Relaxed structures from a DFT study of Co substituting for Si at the (112)[1-10] symmetric tilt grain boundary in C11b MoSi2

They can include metastable forms and reference structures, such as a clean host or a free molecule. Learned potentials proposed many of the starting structures, and made any amorphous part.

A periodic cell (CoMo27Si53, net moment 2.6 μB), relaxed in r2SCAN:
81
Lattice="9.6053 0 0 0 9.6053 0 4.8027 4.8027 11.7272" pbc="T T T"
Mo 3.198 3.201 0.001
Mo 6.403 3.202 0.001
Mo 3.198 6.407 0.001
Mo 6.404 6.407 0.001
Si 1.534 1.537 1.312
Si 8.069 1.536 1.312
Si 4.801 1.595 1.295
Si 1.592 4.804 1.295
Si 4.801 4.804 1.292
Si 8.01 4.804 1.295
Si 4.801 8.013 1.295
Si 1.534 8.071 1.311
Si 8.068 8.071 1.311
Si 3.194 3.197 2.613
Si 6.407 3.197 2.613
Si 9.603 3.17 2.626
Si 3.194 6.411 2.613
Si 6.408 6.411 2.613
Si 9.604 6.438 2.626
Si 3.167 9.606 2.626
Si 6.435 9.607 2.626
Co 9.604 9.607 2.578
Mo 1.628 1.631 3.938
Mo 4.8 1.603 3.912
Mo 7.973 1.632 3.939
Mo 4.801 4.804 3.908
Mo 8.002 4.804 3.912
Mo 11.205 4.803 3.912
Mo 1.629 7.976 3.938
Mo 4.801 8.005 3.912
Mo 7.974 7.977 3.938
Si 9.603 9.607 5.143
Si 3.202 3.205 5.2
Si 6.399 3.205 5.2
Si 9.603 3.204 5.202
Si 3.202 6.403 5.2
Si 6.4 6.403 5.2
Si 9.604 6.404 5.202
Si 3.2 9.607 5.202
Si 6.401 9.607 5.202
Si 4.801 4.804 6.53
Si 8.003 4.804 6.531
Si 11.204 4.804 6.531
Si 4.801 8.006 6.531
Si 8.006 8.009 6.527
Si 11.201 8.009 6.527
Si 4.801 11.207 6.531
Si 8.005 11.205 6.527
Si 11.201 11.205 6.527
Mo 6.403 3.202 7.816
Mo 9.604 3.204 7.823
Mo 12.803 3.202 7.816
Mo 6.404 6.407 7.816
Mo 9.603 6.404 7.823
Mo 12.803 6.407 7.816
Mo 6.401 9.607 7.823
Mo 9.603 9.607 7.811
Mo 12.806 9.607 7.823
Si 4.801 4.804 9.098
Si 8.002 4.804 9.109
Si 11.204 4.804 9.109
Si 4.801 8.006 9.109
Si 8.003 8.006 9.108
Si 11.204 8.006 9.108
Si 4.801 11.208 9.109
Si 8.003 11.208 9.108
Si 11.204 11.208 9.108
Si 6.407 6.41 10.437
Si 9.604 6.407 10.443
Si 12.8 6.41 10.437
Si 6.403 9.607 10.443
Si 9.604 9.607 10.445
Si 12.804 9.606 10.443
Si 6.407 12.803 10.437
Si 9.603 12.807 10.443
Si 12.8 12.804 10.437
Mo 4.801 4.804 11.642
Mo 8.01 4.804 11.724
Mo 11.197 4.804 11.724
Mo 4.801 8.013 11.724
Mo 4.801 11.2 11.724

A periodic cell (CoMo56Si111, net moment 1.7 μB), relaxed in r2SCAN with the first 20 atoms held:
168
Lattice="9.056 0 0 4.528 9.0347 0 0 0 28.2001" pbc="T T T"
Mo 1.132 0.516 0
Mo 5.66 0.516 0
Mo 5.66 5.033 0
Mo 10.188 5.033 0
Si 3.396 4.014 1.13
Si 7.924 4.014 1.13
Si 7.924 8.532 1.13
Si 12.452 8.532 1.13
Si 5.66 2.734 1.343
Si 10.188 2.734 1.343
Si 5.66 7.251 1.343
Si 10.188 7.251 1.343
Si 5.66 2.734 26.857
Si 10.188 2.734 26.857
Si 5.66 7.251 26.857
Si 10.188 7.251 26.857
Si 3.396 4.014 27.07
Si 7.924 4.014 27.07
Si 7.924 8.532 27.07
Si 12.452 8.532 27.07
Mo 3.396 1.692 2.202
Mo 7.924 1.693 2.202
Mo 3.396 6.21 2.202
Mo 7.924 6.21 2.202
Si 1.132 0.558 2.754
Si 5.66 0.558 2.751
Si 5.66 5.076 2.753
Si 10.188 5.075 2.751
Si 3.396 3.955 3.558
Si 7.923 3.954 3.559
Si 7.923 8.472 3.56
Si 12.452 8.473 3.561
Mo 5.66 2.819 4.091
Mo 10.188 2.818 4.093
Mo 5.66 7.337 4.094
Mo 10.188 7.336 4.091
Si 3.395 1.698 4.749
Si 3.396 6.216 4.749
Si 7.923 6.216 4.749
Si 7.924 1.698 4.75
Si 1.131 0.55 5.433
Si 5.66 0.549 5.418
Si 5.66 5.068 5.421
Si 10.188 5.067 5.415
Mo 3.395 3.949 6.089
Mo 7.924 3.949 6.09
Mo 7.922 8.468 6.091
Mo 12.452 8.469 6.093
Si 5.66 2.828 6.712
Si 10.187 2.826 6.712
Si 5.659 7.347 6.718
Si 10.187 7.346 6.71
Si 3.394 1.676 7.401
Si 7.925 1.679 7.41
Si 3.397 6.203 7.405
Si 7.923 6.201 7.407
Mo 1.132 0.557 8.04
Mo 5.658 0.557 8.013
Mo 5.658 5.075 8.015
Mo 10.189 5.077 8.004
Si 3.397 3.961 8.696
Si 7.921 3.96 8.7
Si 7.916 8.477 8.715
Si 12.458 8.48 8.718
Si 10.187 2.795 9.344
Si 5.661 2.81 9.367
Si 5.659 7.345 9.379
Si 10.186 7.32 9.357
Mo 3.394 1.685 10.011
Mo 7.924 1.684 10.015
Mo 3.396 6.205 10.005
Mo 7.92 6.207 10.003
Si 5.668 0.537 10.548
Si 10.185 5.061 10.542
Si 5.663 5.089 10.57
Si 1.126 0.563 10.717
Si 3.401 3.949 11.346
Si 7.924 3.939 11.362
Si 7.899 8.46 11.388
Si 12.469 8.467 11.401
Mo 5.658 2.801 11.889
Mo 10.18 2.877 11.871
Mo 5.656 7.287 11.927
Mo 10.184 7.314 11.893
Si 3.396 1.712 12.647
Si 3.371 6.244 12.747
Si 8.04 1.699 12.774
Si 7.941 6.256 12.755
Si 5.65 0.487 12.96
Si 5.665 4.98 12.973
Si 10.183 5.022 12.968
Co 1.642 1.771 14.1
Mo 7.977 3.945 14.1
Mo 3.379 3.981 14.1
Mo 8.03 8.431 14.1
Mo 12.274 8.402 14.1
Si 5.603 8.682 14.1
Si 5.65 0.487 15.241
Si 5.665 4.98 15.227
Si 10.183 5.022 15.232
Si 8.04 1.699 15.426
Si 7.941 6.256 15.446
Si 3.371 6.244 15.453
Si 3.396 1.712 15.554
Mo 5.658 2.801 16.312
Mo 10.18 2.877 16.329
Mo 5.656 7.287 16.273
Mo 10.184 7.315 16.307
Si 7.924 3.939 16.838
Si 7.899 8.46 16.812
Si 12.469 8.467 16.799
Si 3.401 3.949 16.854
Si 1.126 0.563 17.483
Si 5.663 5.089 17.63
Si 5.668 0.537 17.652
Si 10.185 5.061 17.658
Mo 3.394 1.684 18.189
Mo 7.924 1.684 18.185
Mo 3.396 6.205 18.195
Mo 7.92 6.207 18.198
Si 5.661 2.81 18.833
Si 5.659 7.345 18.821
Si 10.186 7.32 18.843
Si 10.187 2.795 18.856
Si 3.397 3.961 19.504
Si 7.921 3.96 19.5
Si 7.916 8.477 19.486
Si 12.458 8.48 19.482
Mo 1.132 0.557 20.16
Mo 5.658 0.557 20.187
Mo 5.658 5.075 20.186
Mo 10.189 5.077 20.196
Si 3.394 1.676 20.799
Si 7.925 1.679 20.79
Si 3.397 6.203 20.795
Si 7.923 6.202 20.793
Si 5.66 2.828 21.488
Si 10.187 2.826 21.488
Si 5.659 7.347 21.483
Si 10.187 7.346 21.49
Mo 3.395 3.949 22.111
Mo 7.924 3.949 22.11
Mo 7.922 8.468 22.109
Mo 12.452 8.469 22.107
Si 1.131 0.55 22.767
Si 5.66 0.549 22.782
Si 5.66 5.068 22.779
Si 10.188 5.067 22.785
Si 7.924 1.698 23.45
Si 3.395 1.698 23.451
Si 3.396 6.216 23.451
Si 7.923 6.216 23.451
Mo 5.66 2.819 24.109
Mo 10.187 2.818 24.107
Mo 5.659 7.337 24.106
Mo 10.188 7.336 24.109
Si 3.396 3.955 24.642
Si 7.923 3.954 24.641
Si 7.923 8.472 24.64
Si 12.452 8.473 24.639
Si 1.131 0.558 25.446
Si 5.66 0.558 25.449
Si 5.66 5.076 25.447
Si 10.188 5.075 25.449
Mo 3.395 1.692 25.998
Mo 7.924 1.693 25.998
Mo 3.396 6.21 25.998
Mo 7.924 6.21 25.998

A periodic cell (CoMo56Si111, net moment 2.4 μB), relaxed in r2SCAN with the first 20 atoms held:
168
Lattice="9.056 0 0 4.528 9.0347 0 0 0 28.2001" pbc="T T T"
Mo 1.132 0.516 0
Mo 5.66 0.516 0
Mo 5.66 5.033 0
Mo 10.188 5.033 0
Si 3.396 4.014 1.13
Si 7.924 4.014 1.13
Si 7.924 8.532 1.13
Si 12.452 8.532 1.13
Si 5.66 2.734 1.343
Si 10.188 2.734 1.343
Si 5.66 7.251 1.343
Si 10.188 7.251 1.343
Si 5.66 2.734 26.857
Si 10.188 2.734 26.857
Si 5.66 7.251 26.857
Si 10.188 7.251 26.857
Si 3.396 4.014 27.07
Si 7.924 4.014 27.07
Si 7.924 8.532 27.07
Si 12.452 8.532 27.07
Mo 3.397 1.694 2.198
Mo 7.923 1.694 2.198
Mo 3.395 6.212 2.199
Mo 7.924 6.212 2.199
Si 1.132 0.558 2.75
Si 5.66 0.559 2.752
Si 5.66 5.075 2.751
Si 10.188 5.077 2.752
Si 3.395 3.957 3.558
Si 7.924 3.957 3.558
Si 7.923 8.475 3.559
Si 12.452 8.475 3.559
Mo 5.66 2.821 4.089
Mo 10.188 2.822 4.084
Mo 5.66 7.337 4.086
Mo 10.188 7.338 4.09
Si 3.396 1.701 4.747
Si 7.923 1.701 4.747
Si 3.396 6.218 4.749
Si 7.923 6.218 4.749
Si 1.131 0.553 5.409
Si 5.659 0.551 5.419
Si 5.659 5.072 5.418
Si 10.188 5.068 5.417
Mo 3.396 3.955 6.085
Mo 7.922 3.955 6.085
Mo 7.927 8.469 6.086
Mo 12.448 8.469 6.086
Si 5.659 2.832 6.71
Si 10.187 2.826 6.717
Si 5.659 7.345 6.716
Si 10.187 7.343 6.715
Si 3.395 1.685 7.401
Si 7.923 1.685 7.401
Si 3.396 6.207 7.408
Si 7.923 6.207 7.408
Mo 1.131 0.557 7.962
Mo 5.659 0.561 8.009
Mo 5.659 5.083 8.012
Mo 10.187 5.07 8.011
Si 3.387 3.958 8.697
Si 7.931 3.958 8.697
Si 7.893 8.495 8.724
Si 12.481 8.495 8.724
Si 5.659 2.813 9.353
Si 10.187 2.757 9.415
Si 5.659 7.348 9.413
Si 10.187 7.329 9.364
Mo 3.43 1.713 10.005
Mo 7.887 1.713 10.005
Mo 3.384 6.199 10.008
Mo 7.934 6.199 10.008
Co 1.132 0.485 10.526
Si 5.659 0.545 10.547
Si 10.187 5.056 10.549
Si 5.659 5.071 10.553
Si 3.393 3.95 11.355
Si 7.924 3.95 11.355
Si 7.843 8.488 11.355
Si 12.531 8.488 11.355
Mo 5.659 2.798 11.9
Mo 10.187 2.861 11.938
Mo 5.659 7.236 11.944
Mo 10.187 7.333 11.903
Si 3.381 1.77 12.748
Si 7.936 1.77 12.748
Si 1.13 0.484 12.82
Si 3.388 6.286 12.762
Si 7.93 6.286 12.762
Si 5.659 0.489 12.961
Si 5.658 4.976 12.975
Si 10.187 5.03 12.974
Mo 3.387 3.978 14.116
Mo 7.929 3.978 14.116
Mo 7.936 8.498 14.122
Mo 12.437 8.498 14.123
Si 1.13 0.467 15.141
Si 5.658 0.473 15.225
Si 5.659 4.999 15.231
Si 10.187 4.996 15.232
Si 3.389 1.756 15.429
Si 7.928 1.757 15.429
Si 3.392 6.28 15.436
Si 7.925 6.28 15.436
Mo 5.659 2.803 16.303
Mo 10.187 2.798 16.292
Mo 5.659 7.324 16.297
Mo 10.187 7.316 16.309
Si 3.396 3.939 16.837
Si 7.922 3.939 16.837
Si 7.922 8.46 16.835
Si 12.452 8.46 16.835
Si 1.131 0.546 17.616
Si 5.659 0.545 17.648
Si 5.659 5.064 17.651
Si 10.187 5.059 17.65
Mo 3.394 1.68 18.193
Mo 7.923 1.68 18.193
Mo 3.395 6.197 18.196
Mo 7.923 6.197 18.196
Si 5.659 2.801 18.838
Si 10.187 2.797 18.833
Si 5.659 7.324 18.834
Si 10.187 7.319 18.842
Si 3.395 3.951 19.504
Si 7.924 3.951 19.504
Si 7.922 8.47 19.502
Si 12.452 8.47 19.502
Mo 1.131 0.551 20.182
Mo 5.659 0.552 20.188
Mo 5.659 5.069 20.189
Mo 10.187 5.069 20.188
Si 3.394 1.674 20.797
Si 7.924 1.674 20.797
Si 3.396 6.192 20.799
Si 7.923 6.192 20.799
Si 5.659 2.822 21.492
Si 10.187 2.821 21.49
Si 5.659 7.34 21.49
Si 10.187 7.339 21.492
Mo 3.395 3.944 22.111
Mo 7.923 3.944 22.111
Mo 7.923 8.462 22.111
Mo 12.451 8.462 22.111
Si 1.131 0.544 22.782
Si 5.659 0.544 22.785
Si 5.659 5.062 22.785
Si 10.187 5.061 22.785
Si 3.395 1.694 23.453
Si 7.923 1.694 23.453
Si 3.396 6.212 23.453
Si 7.923 6.212 23.453
Mo 5.659 2.816 24.109
Mo 10.187 2.815 24.108
Mo 5.66 7.333 24.108
Mo 10.188 7.333 24.108
Si 3.395 3.952 24.643
Si 7.924 3.952 24.643
Si 7.923 8.469 24.643
Si 12.452 8.469 24.643
Si 1.132 0.555 25.451
Si 5.66 0.555 25.452
Si 5.66 5.073 25.452
Si 10.188 5.072 25.452
Mo 3.396 1.691 25.998
Mo 7.924 1.691 25.998
Mo 3.396 6.208 25.998
Mo 7.924 6.208 25.998

A periodic cell (CoMo56Si111, net moment 2.6 μB), relaxed in r2SCAN with the first 20 atoms held:
168
Lattice="9.056 0 0 4.528 9.0347 0 0 0 28.2001" pbc="T T T"
Mo 1.132 0.516 0
Mo 5.66 0.516 0
Mo 5.66 5.033 0
Mo 10.188 5.033 0
Si 3.396 4.014 1.13
Si 7.924 4.014 1.13
Si 7.924 8.532 1.13
Si 12.452 8.532 1.13
Si 5.66 2.734 1.343
Si 10.188 2.734 1.343
Si 5.66 7.251 1.343
Si 10.188 7.251 1.343
Si 5.66 2.734 26.857
Si 10.188 2.734 26.857
Si 5.66 7.251 26.857
Si 10.188 7.251 26.857
Si 3.396 4.014 27.07
Si 7.924 4.014 27.07
Si 7.924 8.532 27.07
Si 12.452 8.532 27.07
Mo 3.396 1.694 2.197
Mo 7.924 1.694 2.196
Mo 3.396 6.21 2.197
Mo 7.924 6.211 2.197
Si 1.132 0.558 2.748
Si 5.659 0.558 2.748
Si 5.659 5.075 2.748
Si 10.188 5.075 2.748
Si 3.396 3.957 3.562
Si 7.924 3.956 3.555
Si 7.924 8.474 3.555
Si 12.452 8.473 3.554
Mo 5.66 2.819 4.085
Mo 10.187 2.819 4.085
Mo 5.66 7.337 4.085
Mo 10.187 7.337 4.085
Si 3.396 1.7 4.745
Si 7.923 1.699 4.742
Si 3.396 6.216 4.744
Si 7.924 6.217 4.744
Si 1.132 0.552 5.411
Si 5.659 0.552 5.411
Si 5.658 5.066 5.411
Si 10.189 5.066 5.411
Mo 7.923 3.949 6.081
Mo 3.395 3.953 6.086
Mo 7.923 8.468 6.084
Mo 12.451 8.469 6.075
Si 5.654 2.83 6.709
Si 10.193 2.83 6.709
Si 5.659 7.344 6.702
Si 10.188 7.344 6.702
Si 3.395 1.695 7.399
Si 7.923 1.681 7.39
Si 3.395 6.195 7.395
Si 7.923 6.197 7.399
Mo 1.132 0.558 8
Mo 5.659 0.558 8
Mo 5.665 5.076 8.002
Mo 10.181 5.076 8.002
Si 7.923 3.954 8.694
Si 7.923 8.479 8.697
Si 12.451 8.476 8.682
Si 3.395 3.976 8.809
Si 5.642 2.803 9.361
Si 10.204 2.803 9.361
Si 5.671 7.326 9.354
Si 10.175 7.326 9.354
Mo 3.395 1.653 9.982
Mo 7.923 1.684 9.99
Mo 3.395 6.25 9.973
Mo 7.923 6.195 10.01
Si 1.13 0.551 10.541
Si 5.66 0.551 10.541
Si 5.605 5.044 10.53
Si 10.241 5.044 10.53
Si 12.451 8.469 11.338
Si 7.923 3.954 11.363
Si 7.923 8.47 11.357
Co 3.395 4.105 11.65
Mo 5.711 2.775 11.9
Mo 10.135 2.775 11.9
Mo 5.667 7.328 11.897
Mo 10.178 7.328 11.897
Si 3.395 1.829 12.667
Si 3.395 6.314 12.723
Si 7.923 6.27 12.746
Si 7.923 1.777 12.764
Si 5.559 4.986 12.925
Si 10.285 4.986 12.925
Si 1.127 0.484 12.959
Si 5.661 0.484 12.959
Mo 7.922 3.991 14.131
Mo 7.922 8.507 14.102
Mo 12.45 8.491 14.111
Mo 3.394 3.974 14.211
Si 1.136 0.488 15.223
Si 5.653 0.488 15.223
Si 5.68 4.998 15.204
Si 10.164 4.998 15.204
Si 3.395 1.759 15.446
Si 7.923 1.768 15.437
Si 7.923 6.289 15.421
Si 3.395 6.277 15.458
Mo 5.657 2.808 16.311
Mo 10.189 2.808 16.311
Mo 5.66 7.329 16.303
Mo 10.185 7.329 16.303
Si 7.923 3.948 16.841
Si 7.923 8.46 16.845
Si 12.451 8.463 16.842
Si 3.395 3.948 16.864
Si 5.658 5.07 17.645
Si 10.188 5.07 17.645
Si 1.13 0.55 17.651
Si 5.66 0.55 17.651
Mo 3.395 1.684 18.2
Mo 7.923 1.685 18.198
Mo 3.395 6.205 18.208
Mo 7.923 6.204 18.199
Si 5.659 2.808 18.844
Si 10.187 2.808 18.844
Si 5.66 7.324 18.842
Si 10.186 7.324 18.842
Si 3.395 3.958 19.513
Si 7.923 3.958 19.508
Si 7.923 8.473 19.51
Si 12.451 8.475 19.51
Mo 1.132 0.557 20.192
Mo 5.659 0.557 20.192
Mo 5.659 5.073 20.191
Mo 10.187 5.073 20.191
Si 3.395 1.678 20.804
Si 7.923 1.679 20.802
Si 3.395 6.197 20.805
Si 7.923 6.196 20.801
Si 5.659 2.826 21.496
Si 10.187 2.826 21.496
Si 5.66 7.343 21.496
Si 10.187 7.343 21.496
Mo 3.395 3.948 22.116
Mo 7.923 3.948 22.114
Mo 7.923 8.465 22.115
Mo 12.451 8.466 22.115
Si 1.131 0.547 22.788
Si 5.66 0.547 22.788
Si 5.66 5.065 22.788
Si 10.188 5.065 22.788
Si 3.396 1.697 23.457
Si 7.923 1.697 23.456
Si 3.396 6.215 23.457
Si 7.923 6.215 23.456
Mo 5.66 2.818 24.111
Mo 10.187 2.818 24.111
Mo 5.66 7.335 24.111
Mo 10.188 7.335 24.111
Si 3.396 3.954 24.645
Si 7.924 3.954 24.644
Si 7.924 8.471 24.645
Si 12.452 8.471 24.645
Si 1.132 0.556 25.454
Si 5.66 0.556 25.454
Si 5.66 5.074 25.454
Si 10.188 5.074 25.454
Mo 3.396 1.692 26
Mo 7.924 1.692 26
Mo 3.396 6.209 26
Mo 7.924 6.209 26

A periodic cell (CoMo56Si111, net moment 2.6 μB), relaxed in r2SCAN with the first 20 atoms held:
168
Lattice="9.056 0 0 4.528 9.0347 0 0 0 28.2001" pbc="T T T"
Mo 1.132 0.516 0
Mo 5.66 0.516 0
Mo 5.66 5.033 0
Mo 10.188 5.033 0
Si 3.396 4.014 1.13
Si 7.924 4.014 1.13
Si 7.924 8.532 1.13
Si 12.452 8.532 1.13
Si 5.66 2.734 1.343
Si 10.188 2.734 1.343
Si 5.66 7.251 1.343
Si 10.188 7.251 1.343
Si 5.66 2.734 26.857
Si 10.188 2.734 26.857
Si 5.66 7.251 26.857
Si 10.188 7.251 26.857
Si 3.396 4.014 27.07
Si 7.924 4.014 27.07
Si 7.924 8.532 27.07
Si 12.452 8.532 27.07
Mo 3.396 1.694 2.198
Mo 7.924 1.694 2.198
Mo 3.396 6.212 2.199
Mo 7.924 6.212 2.198
Si 1.132 0.559 2.747
Si 5.66 0.559 2.747
Si 5.66 5.077 2.748
Si 10.188 5.077 2.748
Si 3.396 3.959 3.556
Si 7.924 3.959 3.555
Si 7.923 8.475 3.556
Si 12.452 8.475 3.556
Mo 5.66 2.822 4.087
Mo 10.187 2.822 4.087
Mo 5.66 7.34 4.087
Mo 10.187 7.34 4.087
Si 3.396 1.702 4.742
Si 7.924 1.702 4.743
Si 3.396 6.22 4.745
Si 7.924 6.22 4.744
Si 1.131 0.554 5.412
Si 5.659 0.554 5.412
Si 5.659 5.073 5.413
Si 10.188 5.073 5.413
Mo 3.395 3.957 6.082
Mo 7.923 3.956 6.084
Mo 7.923 8.472 6.083
Mo 12.451 8.472 6.085
Si 5.659 2.834 6.703
Si 10.187 2.834 6.703
Si 5.66 7.351 6.708
Si 10.187 7.351 6.708
Si 3.395 1.687 7.39
Si 7.923 1.687 7.396
Si 3.395 6.206 7.404
Si 7.923 6.207 7.399
Mo 1.129 0.564 8.004
Mo 5.661 0.564 8.004
Mo 5.658 5.085 8.006
Mo 10.188 5.085 8.006
Si 3.395 3.967 8.702
Si 7.923 3.973 8.696
Si 7.923 8.486 8.704
Si 12.451 8.48 8.704
Si 5.659 2.82 9.344
Si 10.187 2.82 9.344
Si 5.661 7.335 9.367
Si 10.185 7.335 9.367
Mo 3.395 1.696 9.961
Mo 7.923 1.69 9.991
Mo 3.395 6.205 10.014
Mo 7.923 6.217 10
Si 1.121 0.564 10.548
Si 5.669 0.564 10.548
Si 5.66 5.078 10.551
Si 10.186 5.078 10.551
Si 7.923 3.963 11.348
Si 3.395 3.914 11.408
Si 7.923 8.543 11.431
Si 12.451 8.485 11.406
Mo 5.705 2.832 11.871
Mo 10.141 2.832 11.871
Mo 5.657 7.336 11.902
Mo 10.189 7.336 11.902
Si 7.923 1.746 12.745
Co 3.395 1.815 12.743
Si 3.395 6.301 12.774
Si 7.923 6.293 12.754
Si 1.351 0.541 12.929
Si 5.44 0.54 12.93
Si 5.649 5.011 12.966
Si 10.196 5.011 12.966
Mo 7.923 3.978 14.093
Mo 12.45 8.5 14.131
Mo 3.395 4.041 14.157
Mo 7.923 8.445 14.181
Si 1.103 0.449 15.202
Si 5.686 0.449 15.202
Si 5.655 4.995 15.235
Si 10.191 4.995 15.235
Si 3.395 1.768 15.329
Si 7.923 1.76 15.421
Si 3.395 6.288 15.451
Si 7.923 6.262 15.456
Mo 5.662 2.795 16.304
Mo 10.184 2.795 16.304
Mo 5.657 7.312 16.318
Mo 10.189 7.312 16.318
Si 3.395 3.925 16.84
Si 7.923 3.93 16.844
Si 7.923 8.463 16.846
Si 12.451 8.457 16.851
Si 1.139 0.545 17.639
Si 5.652 0.545 17.639
Si 5.656 5.056 17.655
Si 10.191 5.056 17.655
Mo 3.395 1.679 18.212
Mo 7.923 1.675 18.205
Mo 3.395 6.193 18.214
Mo 7.923 6.191 18.202
Si 5.661 2.797 18.84
Si 10.186 2.797 18.84
Si 5.659 7.318 18.847
Si 10.187 7.318 18.847
Si 3.395 3.948 19.508
Si 7.923 3.946 19.509
Si 7.923 8.467 19.509
Si 12.451 8.466 19.508
Mo 1.131 0.549 20.194
Mo 5.66 0.549 20.194
Mo 5.661 5.066 20.196
Mo 10.186 5.066 20.196
Si 3.395 1.675 20.797
Si 7.923 1.673 20.802
Si 3.395 6.191 20.805
Si 7.923 6.19 20.804
Si 5.659 2.82 21.495
Si 10.188 2.82 21.495
Si 5.66 7.338 21.496
Si 10.187 7.338 21.496
Mo 3.395 3.943 22.118
Mo 7.923 3.943 22.118
Mo 7.923 8.461 22.117
Mo 12.451 8.461 22.118
Si 1.132 0.544 22.787
Si 5.659 0.544 22.787
Si 5.66 5.06 22.788
Si 10.187 5.06 22.788
Si 3.396 1.693 23.456
Si 7.923 1.694 23.456
Si 3.396 6.211 23.457
Si 7.923 6.211 23.457
Mo 5.66 2.814 24.113
Mo 10.188 2.814 24.113
Mo 5.66 7.332 24.113
Mo 10.188 7.332 24.113
Si 3.396 3.951 24.645
Si 7.924 3.951 24.645
Si 7.924 8.469 24.645
Si 12.452 8.469 24.645
Si 1.132 0.555 25.453
Si 5.66 0.555 25.453
Si 5.66 5.072 25.453
Si 10.188 5.072 25.453
Mo 3.396 1.691 26.001
Mo 7.924 1.691 26.001
Mo 3.396 6.208 26.001
Mo 7.924 6.208 26.001

A periodic cell (CoMo56Si111, net moment 2 μB), relaxed in r2SCAN with the first 20 atoms held:
168
Lattice="9.056 0 0 4.528 9.0347 0 0 0 28.2001" pbc="T T T"
Mo 1.132 0.516 0
Mo 5.66 0.516 0
Mo 5.66 5.033 0
Mo 10.188 5.033 0
Si 3.396 4.014 1.13
Si 7.924 4.014 1.13
Si 7.924 8.532 1.13
Si 12.452 8.532 1.13
Si 5.66 2.734 1.343
Si 10.188 2.734 1.343
Si 5.66 7.251 1.343
Si 10.188 7.251 1.343
Si 5.66 2.734 26.857
Si 10.188 2.734 26.857
Si 5.66 7.251 26.857
Si 10.188 7.251 26.857
Si 3.396 4.014 27.07
Si 7.924 4.014 27.07
Si 7.924 8.532 27.07
Si 12.452 8.532 27.07
Mo 3.387 1.692 2.204
Mo 7.915 1.692 2.203
Mo 3.387 6.209 2.204
Mo 7.915 6.21 2.203
Si 1.123 0.557 2.751
Si 5.65 0.557 2.751
Si 5.65 5.074 2.752
Si 10.178 5.075 2.752
Si 3.383 3.954 3.56
Si 7.91 3.954 3.559
Si 7.911 8.473 3.562
Si 12.438 8.472 3.56
Mo 5.646 2.818 4.094
Mo 10.173 2.819 4.096
Mo 5.646 7.336 4.094
Mo 10.174 7.336 4.094
Si 7.907 1.697 4.749
Si 3.379 1.697 4.753
Si 3.38 6.215 4.75
Si 7.907 6.216 4.75
Si 1.113 0.547 5.419
Si 5.64 0.548 5.421
Si 5.641 5.066 5.419
Si 10.17 5.067 5.42
Mo 3.375 3.948 6.096
Mo 7.904 3.949 6.092
Mo 7.901 8.468 6.093
Mo 12.432 8.468 6.093
Si 5.637 2.824 6.712
Si 10.165 2.825 6.714
Si 5.638 7.344 6.714
Si 10.164 7.345 6.714
Si 3.366 1.681 7.423
Si 7.896 1.679 7.404
Si 3.373 6.198 7.406
Si 7.904 6.201 7.409
Mo 1.104 0.553 8.028
Mo 5.629 0.558 8.019
Mo 5.637 5.071 8.017
Mo 10.165 5.075 8.011
Si 3.371 3.953 8.707
Si 7.896 3.954 8.698
Si 7.891 8.479 8.72
Si 12.416 8.473 8.709
Si 5.615 2.809 9.372
Si 10.16 2.818 9.379
Si 5.63 7.316 9.364
Si 10.17 7.321 9.366
Mo 3.36 1.685 10.033
Mo 7.885 1.692 9.997
Mo 3.369 6.199 10.005
Mo 7.904 6.208 10.004
Si 0.988 0.54 10.545
Si 5.636 0.547 10.564
Si 5.644 5.075 10.565
Si 10.165 5.063 10.563
Si 3.381 3.951 11.376
Si 7.918 3.951 11.369
Si 7.938 8.402 11.373
Si 12.453 8.473 11.423
Mo 5.658 2.801 11.904
Mo 10.153 2.885 11.905
Mo 5.619 7.241 11.892
Mo 10.181 7.329 11.909
Co 1.829 0.511 12.586
Si 8.018 1.735 12.769
Si 3.411 6.291 12.784
Si 7.923 6.285 12.79
Si 3.52 1.863 12.896
Si 5.711 0.485 12.98
Si 5.673 4.992 12.97
Si 10.187 5.034 12.978
Mo 3.438 4.006 14.142
Mo 7.946 3.98 14.113
Mo 12.398 8.492 14.13
Mo 8.094 8.465 14.183
Si 1.163 0.48 14.815
Si 5.7 5.012 15.233
Si 10.226 5.008 15.233
Si 5.723 0.483 15.255
Si 7.997 1.748 15.421
Si 3.415 1.749 15.48
Si 3.423 6.3 15.451
Si 7.973 6.278 15.455
Mo 5.697 2.82 16.314
Mo 10.226 2.808 16.263
Mo 5.691 7.348 16.263
Mo 10.229 7.316 16.322
Si 7.957 3.943 16.833
Si 3.435 3.951 16.844
Si 7.95 8.473 16.828
Si 12.494 8.479 16.827
Si 1.166 0.562 17.525
Si 5.691 5.09 17.64
Si 10.221 5.064 17.647
Si 5.694 0.554 17.657
Mo 3.427 1.691 18.193
Mo 7.959 1.691 18.187
Mo 3.428 6.209 18.198
Mo 7.955 6.208 18.192
Si 5.691 2.817 18.836
Si 10.217 2.797 18.815
Si 5.689 7.346 18.811
Si 10.217 7.327 18.849
Si 3.421 3.96 19.501
Si 7.953 3.958 19.498
Si 7.946 8.481 19.492
Si 12.486 8.482 19.491
Mo 1.158 0.561 20.165
Mo 5.686 0.562 20.188
Mo 5.686 5.081 20.184
Mo 10.212 5.078 20.183
Si 3.418 1.683 20.794
Si 7.95 1.682 20.79
Si 3.421 6.203 20.795
Si 7.946 6.202 20.794
Si 5.682 2.832 21.488
Si 10.209 2.827 21.481
Si 10.209 7.347 21.49
Si 5.682 7.351 21.48
Mo 3.415 3.952 22.109
Mo 7.944 3.951 22.108
Mo 7.944 8.47 22.108
Mo 12.472 8.47 22.108
Si 1.15 0.552 22.769
Si 5.678 0.551 22.782
Si 5.678 5.07 22.779
Si 10.206 5.067 22.78
Si 3.411 1.7 23.45
Si 7.94 1.7 23.449
Si 7.939 6.217 23.45
Si 3.412 6.218 23.45
Mo 5.673 2.821 24.108
Mo 10.202 2.82 24.105
Mo 5.674 7.338 24.105
Mo 10.202 7.338 24.107
Si 3.408 3.956 24.64
Si 7.937 3.955 24.64
Si 7.936 8.473 24.64
Si 12.466 8.473 24.64
Si 1.141 0.559 25.445
Si 5.669 0.559 25.449
Si 5.669 5.077 25.447
Si 10.197 5.075 25.448
Mo 3.405 1.693 25.998
Mo 7.933 1.693 25.997
Mo 3.405 6.21 25.998
Mo 7.933 6.21 25.998
